Relaxed structures from a DFT study of Co at the Σ7 (321)[-111] symmetric tilt grain boundary in fcc Cu

They can include metastable forms and reference structures, such as a clean host or a free molecule. Learned potentials proposed many of the starting structures, and made any amorphous part.

A periodic cell (CoCu199, net moment 1.9 μB), relaxed in r2SCAN with the first 32 atoms held:
200
Lattice="8.2576 -3.8621 0 8.2576 7.7243 0 0 0 24.3917" pbc="T T T"
Cu 5.228 -0.902 0.662
Cu 3.164 2.96 0.662
Cu 9.357 2.96 0.662
Cu 7.293 6.822 0.662
Cu 3.298 0.558 1.048
Cu 9.491 0.558 1.048
Cu 7.427 4.42 1.048
Cu 13.62 4.42 1.048
Cu 9.492 -2.159 1.667
Cu 7.427 1.703 1.667
Cu 13.621 1.704 1.667
Cu 11.556 5.566 1.667
Cu 7.43 -0.774 1.836
Cu 5.365 3.088 1.836
Cu 11.559 3.088 1.836
Cu 9.494 6.95 1.836
Cu 4.968 -0.919 22.712
Cu 11.162 -0.919 22.712
Cu 9.097 2.943 22.712
Cu 15.29 2.943 22.712
Cu 6.919 -2.384 23.582
Cu 4.854 1.478 23.582
Cu 11.048 1.478 23.582
Cu 8.983 5.34 23.582
Cu 0.879 0.191 23.867
Cu 7.073 0.191 23.867
Cu 5.008 4.053 23.867
Cu 11.202 4.053 23.867
Cu 2.865 -1.233 23.986
Cu 9.059 -1.233 23.986
Cu 6.994 2.629 23.986
Cu 13.188 2.629 23.986
Cu 7.43 -3.18 2.499
Cu 5.365 0.683 2.5
Cu 11.559 0.683 2.5
Cu 9.494 4.545 2.499
Cu 5.384 -1.781 3.007
Cu 3.319 2.082 3.007
Cu 9.513 2.081 3.007
Cu 7.448 5.944 3.007
Cu 3.284 -0.413 3.416
Cu 9.478 -0.413 3.415
Cu 7.413 3.448 3.415
Cu 13.606 3.449 3.416
Cu 1.233 0.918 3.949
Cu 7.427 0.918 3.949
Cu 5.362 4.781 3.949
Cu 11.556 4.781 3.949
Cu 7.435 -1.532 4.38
Cu 5.371 2.331 4.38
Cu 11.564 2.331 4.38
Cu 9.5 6.193 4.38
Cu 5.353 -0.143 4.889
Cu 11.547 -0.143 4.889
Cu 9.482 3.719 4.888
Cu 15.675 3.719 4.889
Cu 3.295 1.23 5.369
Cu 9.488 1.23 5.369
Cu 7.424 5.092 5.369
Cu 13.617 5.092 5.369
Cu 3.291 -1.255 5.814
Cu 9.484 -1.255 5.814
Cu 7.419 2.607 5.814
Cu 13.613 2.607 5.814
Cu 1.229 0.112 6.316
Cu 7.422 0.111 6.317
Cu 5.357 3.973 6.317
Cu 11.551 3.973 6.317
Cu 7.414 -2.357 6.802
Cu 5.349 1.506 6.802
Cu 11.543 1.506 6.802
Cu 9.479 5.367 6.801
Cu 5.354 -0.961 7.265
Cu 3.289 2.901 7.264
Cu 9.482 2.901 7.262
Cu 7.418 6.763 7.264
Cu 3.29 0.394 7.755
Cu 9.483 0.394 7.755
Cu 7.419 4.255 7.755
Cu 13.612 4.256 7.755
Cu 9.474 -2.092 8.186
Cu 7.409 1.769 8.187
Cu 13.603 1.769 8.187
Cu 11.539 5.631 8.187
Cu 7.419 -0.722 8.716
Cu 5.355 3.14 8.716
Cu 11.548 3.14 8.715
Cu 9.483 7.002 8.713
Cu 7.391 -3.156 9.249
Cu 11.52 0.707 9.25
Cu 9.455 4.568 9.249
Cu 5.326 0.706 9.25
Cu 5.362 -1.763 9.599
Cu 3.296 2.101 9.598
Cu 9.489 2.101 9.594
Cu 7.425 5.962 9.597
Cu 3.279 -0.496 10.132
Cu 9.472 -0.495 10.135
Cu 7.407 3.366 10.135
Cu 13.601 3.367 10.133
Cu 1.21 0.924 10.513
Cu 7.403 0.924 10.517
Cu 5.339 4.787 10.518
Cu 11.531 4.787 10.517
Cu 7.519 -1.474 11.397
Cu 5.454 2.389 11.399
Cu 11.649 2.391 11.398
Cu 9.584 6.254 11.396
Cu 5.302 -0.185 11.674
Cu 11.495 -0.182 11.673
Cu 9.432 3.682 11.673
Cu 15.622 3.678 11.671
Cu 3.312 1.238 11.785
Cu 9.506 1.247 11.783
Cu 7.442 5.103 11.787
Cu 13.632 5.101 11.789
Cu 0.964 0.898 12.856
Cu 7.159 0.901 12.859
Cu 5.094 4.76 12.861
Cu 11.288 4.764 12.861
Cu 2.904 -0.556 13.243
Cu 9.1 -0.557 13.23
Cu 7.035 3.304 13.238
Cu 13.225 3.302 13.239
Cu 4.966 -1.702 13.866
Cu 2.905 2.161 13.861
Cu 9.096 2.16 13.864
Cu 7.03 6.02 13.866
Cu 7.025 -3.091 14.038
Cu 4.963 0.774 14.036
Cu 11.154 0.772 14.039
Cu 9.091 4.634 14.037
Cu 7.03 -0.682 14.694
Cu 4.967 3.18 14.697
Cu 11.157 3.179 14.695
Cu 9.094 7.04 14.697
Co 9.077 -2.078 15.196
Cu 7.007 1.783 15.204
Cu 13.201 1.781 15.205
Cu 11.137 5.642 15.205
Cu 2.914 0.413 15.613
Cu 9.106 0.416 15.612
Cu 7.042 4.276 15.613
Cu 13.233 4.275 15.613
Cu 4.964 -0.917 16.147
Cu 11.157 -0.917 16.145
Cu 9.091 2.946 16.146
Cu 15.286 2.946 16.146
Cu 7.017 -2.331 16.577
Cu 4.955 1.533 16.578
Cu 11.147 1.534 16.578
Cu 9.082 5.395 16.578
Cu 0.84 0.144 17.089
Cu 7.035 0.143 17.085
Cu 4.97 4.007 17.087
Cu 11.162 4.006 17.087
Cu 2.898 -1.228 17.568
Cu 9.09 -1.226 17.567
Cu 7.027 2.634 17.567
Cu 13.22 2.635 17.566
Cu 2.9 1.258 18.009
Cu 9.094 1.259 18.012
Cu 7.03 5.119 18.011
Cu 13.222 5.119 18.012
Cu 4.961 -0.108 18.513
Cu 11.156 -0.108 18.514
Cu 9.09 3.754 18.513
Cu 15.282 3.753 18.514
Cu 7.032 -1.502 18.999
Cu 4.968 2.359 18.998
Cu 11.162 2.36 18.999
Cu 9.097 6.222 19
Cu 9.092 -2.898 19.463
Cu 7.028 0.964 19.461
Cu 13.222 0.964 19.462
Cu 11.156 4.826 19.462
Cu 2.897 -0.389 19.952
Cu 9.09 -0.389 19.953
Cu 7.025 3.472 19.952
Cu 13.218 3.472 19.952
Cu 4.968 -1.765 20.383
Cu 2.905 2.097 20.383
Cu 9.098 2.098 20.383
Cu 7.033 5.959 20.383
Cu 7.022 -3.136 20.911
Cu 4.958 0.727 20.91
Cu 11.151 0.727 20.911
Cu 9.086 4.588 20.912
Cu 7.048 -0.7 21.447
Cu 4.984 3.161 21.446
Cu 11.177 3.162 21.447
Cu 9.113 7.023 21.447
Cu 9.078 -2.094 21.795
Cu 7.014 1.768 21.794
Cu 13.207 1.768 21.794
Cu 11.142 5.631 21.794
Cu 2.901 0.5 22.329
Cu 9.094 0.5 22.329
Cu 7.029 4.362 22.329
Cu 13.223 4.362 22.329

A periodic cell (CoCu199, net moment 1.9 μB), relaxed in r2SCAN with the first 32 atoms held:
200
Lattice="8.2576 -3.8621 0 8.2576 7.7243 0 0 0 24.3917" pbc="T T T"
Cu 5.228 -0.902 0.662
Cu 3.164 2.96 0.662
Cu 9.357 2.96 0.662
Cu 7.293 6.822 0.662
Cu 3.298 0.558 1.048
Cu 9.491 0.558 1.048
Cu 7.427 4.42 1.048
Cu 13.62 4.42 1.048
Cu 9.492 -2.159 1.667
Cu 7.427 1.703 1.667
Cu 13.621 1.704 1.667
Cu 11.556 5.566 1.667
Cu 7.43 -0.774 1.836
Cu 5.365 3.088 1.836
Cu 11.559 3.088 1.836
Cu 9.494 6.95 1.836
Cu 4.968 -0.919 22.712
Cu 11.162 -0.919 22.712
Cu 9.097 2.943 22.712
Cu 15.29 2.943 22.712
Cu 6.919 -2.384 23.582
Cu 4.854 1.478 23.582
Cu 11.048 1.478 23.582
Cu 8.983 5.34 23.582
Cu 0.879 0.191 23.867
Cu 7.073 0.191 23.867
Cu 5.008 4.053 23.867
Cu 11.202 4.053 23.867
Cu 2.865 -1.233 23.986
Cu 9.059 -1.233 23.986
Cu 6.994 2.629 23.986
Cu 13.188 2.629 23.986
Cu 7.43 -3.18 2.499
Cu 5.366 0.682 2.499
Cu 11.559 0.682 2.499
Cu 9.495 4.545 2.499
Cu 5.384 -1.781 3.007
Cu 3.32 2.081 3.007
Cu 9.513 2.081 3.007
Cu 7.449 5.943 3.007
Cu 3.285 -0.414 3.416
Cu 9.479 -0.414 3.416
Cu 7.414 3.448 3.416
Cu 13.607 3.448 3.416
Cu 1.234 0.918 3.949
Cu 7.428 0.918 3.949
Cu 5.363 4.78 3.949
Cu 11.556 4.78 3.949
Cu 7.436 -1.532 4.379
Cu 5.372 2.33 4.38
Cu 11.565 2.33 4.38
Cu 9.501 6.192 4.38
Cu 5.355 -0.143 4.889
Cu 11.548 -0.144 4.889
Cu 9.484 3.719 4.889
Cu 15.677 3.718 4.889
Cu 3.297 1.229 5.37
Cu 9.49 1.229 5.369
Cu 7.426 5.091 5.37
Cu 13.619 5.091 5.369
Cu 3.292 -1.256 5.814
Cu 9.486 -1.256 5.814
Cu 7.421 2.606 5.814
Cu 13.614 2.606 5.814
Cu 1.231 0.11 6.317
Cu 7.424 0.11 6.316
Cu 5.36 3.972 6.317
Cu 11.553 3.972 6.316
Cu 7.416 -2.358 6.801
Cu 5.352 1.504 6.802
Cu 11.545 1.504 6.802
Cu 9.48 5.367 6.802
Cu 5.356 -0.963 7.264
Cu 3.291 2.9 7.265
Cu 9.484 2.899 7.264
Cu 7.42 6.761 7.265
Cu 3.293 0.393 7.756
Cu 9.486 0.392 7.756
Cu 7.421 4.254 7.756
Cu 13.615 4.254 7.755
Cu 9.478 -2.094 8.187
Cu 7.413 1.768 8.187
Cu 13.606 1.768 8.187
Cu 11.541 5.63 8.187
Cu 7.422 -0.724 8.714
Cu 5.356 3.139 8.715
Cu 11.55 3.139 8.716
Cu 9.486 7.001 8.716
Cu 7.394 -3.158 9.248
Cu 5.33 0.704 9.249
Cu 9.458 4.566 9.248
Cu 11.523 0.704 9.251
Cu 5.364 -1.764 9.598
Cu 3.3 2.098 9.599
Cu 9.492 2.098 9.598
Cu 7.429 5.96 9.599
Cu 3.283 -0.496 10.133
Cu 9.475 -0.497 10.135
Cu 7.41 3.364 10.135
Cu 13.604 3.366 10.133
Cu 1.213 0.924 10.518
Cu 7.406 0.922 10.517
Cu 5.342 4.785 10.518
Cu 11.535 4.786 10.517
Cu 7.52 -1.477 11.387
Cu 5.456 2.387 11.393
Cu 11.651 2.389 11.394
Cu 9.586 6.25 11.39
Cu 5.305 -0.186 11.673
Cu 11.498 -0.186 11.672
Cu 9.432 3.678 11.67
Cu 15.625 3.676 11.672
Cu 3.316 1.238 11.79
Cu 9.509 1.24 11.787
Cu 7.445 5.101 11.789
Cu 13.637 5.101 11.789
Cu 0.963 0.897 12.859
Cu 7.158 0.904 12.859
Cu 13.348 0.903 12.859
Cu 11.284 4.76 12.859
Cu 2.897 -0.561 13.238
Cu 9.089 -0.561 13.232
Cu 7.024 3.307 13.238
Cu 13.22 3.305 13.241
Cu 4.957 -1.703 13.865
Cu 2.893 2.164 13.865
Cu 9.089 2.172 13.857
Cu 7.025 6.026 13.864
Cu 7.02 -3.086 14.033
Cu 4.953 0.776 14.029
Cu 11.147 0.779 14.034
Cu 9.085 4.643 14.03
Cu 7.017 -0.68 14.693
Cu 4.956 3.182 14.695
Cu 11.151 3.181 14.699
Cu 9.086 7.044 14.698
Cu 9.066 -2.079 15.202
Cu 6.999 1.785 15.201
Cu 13.196 1.784 15.204
Cu 11.13 5.644 15.204
Cu 2.908 0.414 15.609
Co 9.101 0.42 15.608
Cu 7.036 4.279 15.61
Cu 13.23 4.278 15.612
Cu 4.956 -0.916 16.146
Cu 11.153 -0.917 16.147
Cu 9.088 2.947 16.144
Cu 15.28 2.947 16.146
Cu 7.014 -2.326 16.574
Cu 4.949 1.533 16.576
Cu 11.145 1.535 16.579
Cu 9.077 5.397 16.577
Cu 0.836 0.146 17.086
Cu 7.031 0.144 17.085
Cu 4.968 4.007 17.086
Cu 11.159 4.009 17.087
Cu 2.893 -1.227 17.566
Cu 9.086 -1.228 17.567
Cu 7.025 2.634 17.563
Cu 13.218 2.637 17.567
Cu 2.899 1.256 18.011
Cu 9.092 1.259 18.012
Cu 7.027 5.119 18.01
Cu 13.221 5.121 18.01
Cu 4.958 -0.108 18.513
Cu 11.15 -0.108 18.511
Cu 9.088 3.755 18.513
Cu 15.281 3.755 18.512
Cu 7.029 -1.503 18.999
Cu 4.966 2.36 18.997
Cu 11.16 2.361 19
Cu 9.095 6.223 18.998
Cu 9.091 -2.898 19.462
Cu 7.025 0.966 19.461
Cu 13.219 0.965 19.46
Cu 11.155 4.827 19.461
Cu 2.894 -0.39 19.952
Cu 9.088 -0.39 19.953
Cu 7.023 3.472 19.95
Cu 13.217 3.473 19.952
Cu 4.967 -1.765 20.383
Cu 2.903 2.098 20.382
Cu 9.096 2.098 20.384
Cu 7.032 5.96 20.382
Cu 7.021 -3.135 20.911
Cu 4.957 0.727 20.91
Cu 11.15 0.726 20.91
Cu 9.086 4.589 20.91
Cu 7.048 -0.7 21.446
Cu 4.983 3.162 21.446
Cu 11.177 3.162 21.447
Cu 9.112 7.023 21.447
Cu 9.078 -2.094 21.794
Cu 7.013 1.769 21.794
Cu 13.206 1.768 21.794
Cu 11.142 5.631 21.794
Cu 2.9 0.5 22.329
Cu 9.094 0.5 22.329
Cu 7.029 4.362 22.328
Cu 13.222 4.362 22.328

A periodic cell (CoCu199, net moment 1.9 μB), relaxed in r2SCAN with the first 32 atoms held:
200
Lattice="8.2576 -3.8621 0 8.2576 7.7243 0 0 0 24.3917" pbc="T T T"
Cu 5.228 -0.902 0.662
Cu 3.164 2.96 0.662
Cu 9.357 2.96 0.662
Cu 7.293 6.822 0.662
Cu 3.298 0.558 1.048
Cu 9.491 0.558 1.048
Cu 7.427 4.42 1.048
Cu 13.62 4.42 1.048
Cu 9.492 -2.159 1.667
Cu 7.427 1.703 1.667
Cu 13.621 1.704 1.667
Cu 11.556 5.566 1.667
Cu 7.43 -0.774 1.836
Cu 5.365 3.088 1.836
Cu 11.559 3.088 1.836
Cu 9.494 6.95 1.836
Cu 4.968 -0.919 22.712
Cu 11.162 -0.919 22.712
Cu 9.097 2.943 22.712
Cu 15.29 2.943 22.712
Cu 6.919 -2.384 23.582
Cu 4.854 1.478 23.582
Cu 11.048 1.478 23.582
Cu 8.983 5.34 23.582
Cu 0.879 0.191 23.867
Cu 7.073 0.191 23.867
Cu 5.008 4.053 23.867
Cu 11.202 4.053 23.867
Cu 2.865 -1.233 23.986
Cu 9.059 -1.233 23.986
Cu 6.994 2.629 23.986
Cu 13.188 2.629 23.986
Cu 7.43 -3.18 2.5
Cu 5.366 0.683 2.5
Cu 11.559 0.683 2.499
Cu 9.495 4.545 2.499
Cu 5.385 -1.78 3.007
Cu 3.32 2.081 3.007
Cu 9.514 2.081 3.007
Cu 7.449 5.943 3.008
Cu 3.285 -0.414 3.415
Cu 9.479 -0.414 3.415
Cu 7.414 3.449 3.416
Cu 13.608 3.449 3.415
Cu 1.234 0.918 3.949
Cu 7.428 0.919 3.949
Cu 5.364 4.78 3.95
Cu 11.557 4.78 3.948
Cu 7.436 -1.532 4.38
Cu 5.373 2.331 4.381
Cu 11.566 2.33 4.379
Cu 9.501 6.193 4.38
Cu 5.355 -0.143 4.889
Cu 11.549 -0.143 4.889
Cu 9.484 3.719 4.889
Cu 15.678 3.719 4.889
Cu 3.298 1.231 5.369
Cu 9.49 1.23 5.368
Cu 7.426 5.091 5.371
Cu 13.62 5.092 5.369
Cu 3.293 -1.255 5.814
Cu 9.486 -1.256 5.814
Cu 7.421 2.607 5.815
Cu 13.616 2.607 5.814
Cu 1.232 0.112 6.317
Cu 7.424 0.111 6.316
Cu 5.359 3.973 6.321
Cu 11.554 3.974 6.315
Cu 7.418 -2.357 6.802
Cu 5.352 1.506 6.801
Cu 11.547 1.506 6.802
Cu 9.482 5.367 6.802
Cu 5.357 -0.962 7.264
Cu 3.291 2.902 7.266
Cu 9.486 2.899 7.264
Cu 7.422 6.763 7.265
Cu 3.294 0.394 7.753
Cu 9.485 0.393 7.755
Cu 7.423 4.256 7.757
Cu 13.616 4.257 7.754
Cu 9.479 -2.092 8.189
Cu 7.412 1.769 8.187
Cu 13.608 1.771 8.188
Cu 11.543 5.633 8.186
Cu 7.422 -0.723 8.715
Cu 5.359 3.138 8.72
Cu 11.55 3.145 8.714
Cu 9.488 7.004 8.714
Cu 7.395 -3.156 9.25
Cu 5.332 0.702 9.248
Co 11.525 0.705 9.254
Cu 9.459 4.571 9.251
Cu 5.366 -1.764 9.599
Cu 3.301 2.093 9.6
Cu 9.491 2.102 9.596
Cu 7.432 5.964 9.601
Cu 3.284 -0.496 10.132
Cu 9.475 -0.498 10.137
Cu 7.413 3.367 10.137
Cu 13.604 3.367 10.132
Cu 1.212 0.922 10.519
Cu 7.405 0.924 10.518
Cu 5.353 4.789 10.521
Cu 11.536 4.788 10.519
Cu 7.52 -1.475 11.395
Cu 5.454 2.389 11.389
Cu 11.65 2.384 11.38
Cu 9.591 6.252 11.396
Cu 5.304 -0.186 11.673
Cu 11.496 -0.188 11.678
Cu 9.438 3.677 11.674
Cu 15.626 3.677 11.674
Cu 3.315 1.237 11.791
Cu 9.509 1.24 11.788
Cu 7.455 5.102 11.793
Cu 13.637 5.1 11.79
Cu 0.964 0.901 12.861
Cu 7.157 0.899 12.86
Cu 5.095 4.76 12.861
Cu 11.287 4.763 12.861
Cu 2.9 -0.558 13.243
Cu 9.095 -0.558 13.239
Cu 7.03 3.301 13.236
Cu 13.22 3.302 13.239
Cu 4.962 -1.7 13.865
Cu 2.898 2.161 13.867
Cu 9.091 2.16 13.865
Cu 7.025 6.024 13.865
Cu 7.021 -3.088 14.035
Cu 4.958 0.776 14.034
Cu 11.151 0.774 14.038
Cu 9.087 4.636 14.035
Cu 7.024 -0.682 14.697
Cu 4.96 3.18 14.697
Cu 11.152 3.18 14.696
Cu 9.087 7.042 14.696
Cu 9.067 -2.08 15.204
Cu 7.003 1.782 15.203
Cu 13.196 1.782 15.204
Cu 11.132 5.645 15.205
Cu 2.907 0.415 15.613
Cu 9.101 0.414 15.611
Cu 7.037 4.276 15.61
Cu 13.23 4.277 15.611
Cu 4.958 -0.915 16.146
Cu 11.152 -0.916 16.147
Cu 9.087 2.946 16.146
Cu 15.28 2.946 16.146
Cu 7.013 -2.328 16.576
Cu 4.949 1.534 16.576
Cu 11.142 1.534 16.577
Cu 9.078 5.396 16.576
Cu 0.836 0.145 17.086
Cu 7.03 0.145 17.086
Cu 4.965 4.007 17.086
Cu 11.158 4.007 17.085
Cu 2.893 -1.227 17.567
Cu 9.087 -1.227 17.566
Cu 7.022 2.635 17.565
Cu 13.215 2.635 17.566
Cu 2.897 1.258 18.011
Cu 9.091 1.258 18.01
Cu 7.026 5.12 18.01
Cu 13.219 5.12 18.01
Cu 4.958 -0.107 18.512
Cu 11.151 -0.107 18.513
Cu 9.086 3.754 18.512
Cu 15.28 3.755 18.512
Cu 7.03 -1.502 18.998
Cu 4.965 2.361 18.998
Cu 11.158 2.361 18.998
Cu 9.094 6.222 18.998
Cu 9.089 -2.897 19.461
Cu 7.025 0.965 19.461
Cu 13.218 0.965 19.461
Cu 11.154 4.827 19.461
Cu 2.894 -0.389 19.951
Cu 9.087 -0.389 19.951
Cu 7.023 3.473 19.951
Cu 13.216 3.473 19.951
Cu 4.967 -1.764 20.382
Cu 2.902 2.098 20.383
Cu 9.095 2.098 20.383
Cu 7.031 5.96 20.382
Cu 7.021 -3.135 20.911
Cu 4.956 0.727 20.91
Cu 11.149 0.727 20.91
Cu 9.085 4.589 20.911
Cu 7.047 -0.7 21.446
Cu 4.983 3.162 21.446
Cu 11.176 3.162 21.446
Cu 9.111 7.024 21.446
Cu 9.077 -2.094 21.794
Cu 7.012 1.769 21.794
Cu 13.205 1.769 21.794
Cu 11.141 5.631 21.794
Cu 2.9 0.5 22.328
Cu 9.093 0.5 22.329
Cu 7.029 4.362 22.328
Cu 13.222 4.362 22.328

A periodic cell (CoCu199, net moment 1.9 μB), relaxed in r2SCAN with the first 32 atoms held:
200
Lattice="8.2576 -3.8621 0 8.2576 7.7243 0 0 0 24.3917" pbc="T T T"
Cu 5.228 -0.902 0.662
Cu 3.164 2.96 0.662
Cu 9.357 2.96 0.662
Cu 7.293 6.822 0.662
Cu 3.298 0.558 1.048
Cu 9.491 0.558 1.048
Cu 7.427 4.42 1.048
Cu 13.62 4.42 1.048
Cu 9.492 -2.159 1.667
Cu 7.427 1.703 1.667
Cu 13.621 1.704 1.667
Cu 11.556 5.566 1.667
Cu 7.43 -0.774 1.836
Cu 5.365 3.088 1.836
Cu 11.559 3.088 1.836
Cu 9.494 6.95 1.836
Cu 4.968 -0.919 22.712
Cu 11.162 -0.919 22.712
Cu 9.097 2.943 22.712
Cu 15.29 2.943 22.712
Cu 6.919 -2.384 23.582
Cu 4.854 1.478 23.582
Cu 11.048 1.478 23.582
Cu 8.983 5.34 23.582
Cu 0.879 0.191 23.867
Cu 7.073 0.191 23.867
Cu 5.008 4.053 23.867
Cu 11.202 4.053 23.867
Cu 2.865 -1.233 23.986
Cu 9.059 -1.233 23.986
Cu 6.994 2.629 23.986
Cu 13.188 2.629 23.986
Cu 7.431 -3.18 2.499
Cu 5.366 0.682 2.499
Cu 11.56 0.682 2.499
Cu 9.495 4.545 2.498
Cu 5.385 -1.781 3.007
Cu 3.321 2.081 3.007
Cu 9.514 2.081 3.007
Cu 7.45 5.943 3.007
Cu 3.287 -0.414 3.415
Cu 9.48 -0.414 3.414
Cu 7.415 3.448 3.416
Cu 13.609 3.448 3.416
Cu 1.236 0.917 3.947
Cu 7.429 0.918 3.949
Cu 5.365 4.78 3.948
Cu 11.559 4.78 3.948
Cu 7.439 -1.532 4.379
Cu 5.374 2.33 4.379
Cu 11.568 2.33 4.378
Cu 9.503 6.192 4.379
Cu 5.358 -0.144 4.89
Cu 11.551 -0.144 4.888
Cu 9.486 3.719 4.888
Cu 15.68 3.719 4.889
Cu 3.3 1.228 5.368
Cu 9.493 1.229 5.367
Cu 7.428 5.091 5.369
Cu 13.623 5.091 5.369
Cu 3.296 -1.257 5.814
Cu 9.489 -1.257 5.812
Cu 7.423 2.606 5.814
Cu 13.618 2.606 5.814
Cu 1.234 0.111 6.316
Cu 7.427 0.11 6.316
Cu 5.362 3.972 6.316
Cu 11.557 3.973 6.315
Cu 7.42 -2.357 6.802
Cu 5.357 1.503 6.802
Cu 11.547 1.505 6.8
Cu 9.484 5.368 6.8
Cu 5.361 -0.963 7.265
Cu 3.296 2.896 7.261
Cu 9.488 2.9 7.263
Cu 7.425 6.761 7.263
Cu 3.297 0.391 7.755
Cu 9.492 0.392 7.752
Cu 7.427 4.253 7.755
Cu 13.62 4.256 7.755
Cu 9.481 -2.094 8.187
Cu 7.422 1.766 8.19
Cu 13.613 1.768 8.185
Cu 11.546 5.63 8.187
Cu 7.428 -0.721 8.717
Cu 5.363 3.137 8.713
Cu 11.557 3.138 8.711
Cu 9.49 7.002 8.715
Cu 7.398 -3.157 9.248
Cu 5.333 0.702 9.25
Cu 11.534 0.698 9.239
Cu 9.461 4.567 9.247
Cu 5.368 -1.765 9.599
Cu 3.305 2.095 9.597
Co 9.503 2.092 9.616
Cu 7.432 5.962 9.598
Cu 3.285 -0.499 10.135
Cu 9.481 -0.493 10.132
Cu 7.412 3.369 10.134
Cu 13.608 3.366 10.134
Cu 1.216 0.924 10.518
Cu 7.409 0.926 10.523
Cu 5.344 4.786 10.516
Cu 11.536 4.781 10.517
Cu 7.524 -1.476 11.39
Cu 5.458 2.386 11.394
Cu 11.64 2.382 11.374
Cu 9.586 6.248 11.393
Cu 5.305 -0.186 11.673
Cu 11.501 -0.187 11.667
Cu 9.427 3.671 11.677
Cu 15.627 3.678 11.672
Cu 3.317 1.238 11.79
Cu 9.51 1.227 11.812
Cu 7.442 5.104 11.79
Cu 13.638 5.102 11.79
Cu 0.962 0.899 12.86
Cu 7.154 0.901 12.864
Cu 13.347 0.9 12.858
Cu 11.282 4.764 12.859
Cu 2.896 -0.559 13.239
Cu 7.027 3.306 13.239
Cu 13.215 3.301 13.233
Cu 9.082 -0.567 13.254
Cu 4.957 -1.701 13.865
Cu 2.894 2.162 13.864
Cu 9.084 2.165 13.874
Cu 7.022 6.027 13.865
Cu 7.019 -3.085 14.032
Cu 4.954 0.775 14.034
Cu 11.145 0.775 14.032
Cu 9.083 4.641 14.034
Cu 7.017 -0.681 14.701
Cu 4.955 3.181 14.694
Cu 11.149 3.182 14.697
Cu 9.084 7.044 14.698
Cu 9.063 -2.083 15.208
Cu 6.997 1.784 15.206
Cu 13.191 1.783 15.201
Cu 11.128 5.645 15.204
Cu 2.905 0.415 15.611
Cu 9.097 0.416 15.614
Cu 7.034 4.278 15.61
Cu 13.228 4.277 15.609
Cu 4.954 -0.916 16.146
Cu 11.149 -0.916 16.145
Cu 9.084 2.949 16.15
Cu 15.277 2.947 16.146
Cu 7.01 -2.328 16.578
Cu 4.945 1.535 16.577
Cu 11.139 1.535 16.576
Cu 9.075 5.398 16.578
Cu 0.833 0.145 17.088
Cu 7.026 0.146 17.088
Cu 4.963 4.008 17.084
Cu 11.156 4.008 17.086
Cu 2.891 -1.226 17.566
Cu 9.084 -1.226 17.567
Cu 7.019 2.636 17.567
Cu 13.213 2.636 17.565
Cu 2.895 1.258 18.011
Cu 9.088 1.258 18.011
Cu 7.024 5.12 18.01
Cu 13.217 5.12 18.011
Cu 4.956 -0.107 18.513
Cu 11.149 -0.107 18.512
Cu 9.085 3.756 18.514
Cu 15.278 3.755 18.512
Cu 7.028 -1.502 18.999
Cu 4.963 2.361 18.998
Cu 11.157 2.361 18.998
Cu 9.092 6.223 19
Cu 9.088 -2.896 19.461
Cu 7.023 0.966 19.462
Cu 13.217 0.965 19.46
Cu 11.152 4.828 19.461
Cu 2.893 -0.389 19.952
Cu 9.086 -0.389 19.951
Cu 7.021 3.473 19.952
Cu 13.215 3.473 19.951
Cu 4.965 -1.764 20.383
Cu 2.901 2.098 20.383
Cu 9.094 2.098 20.383
Cu 7.03 5.96 20.383
Cu 7.019 -3.135 20.91
Cu 4.955 0.727 20.911
Cu 11.149 0.727 20.91
Cu 9.084 4.589 20.912
Cu 7.047 -0.7 21.446
Cu 4.982 3.162 21.446
Cu 11.175 3.162 21.446
Cu 9.111 7.024 21.447
Cu 9.076 -2.093 21.794
Cu 7.012 1.769 21.794
Cu 13.205 1.769 21.794
Cu 11.141 5.631 21.794
Cu 2.899 0.5 22.329
Cu 9.093 0.5 22.329
Cu 7.028 4.362 22.329
Cu 13.222 4.362 22.328
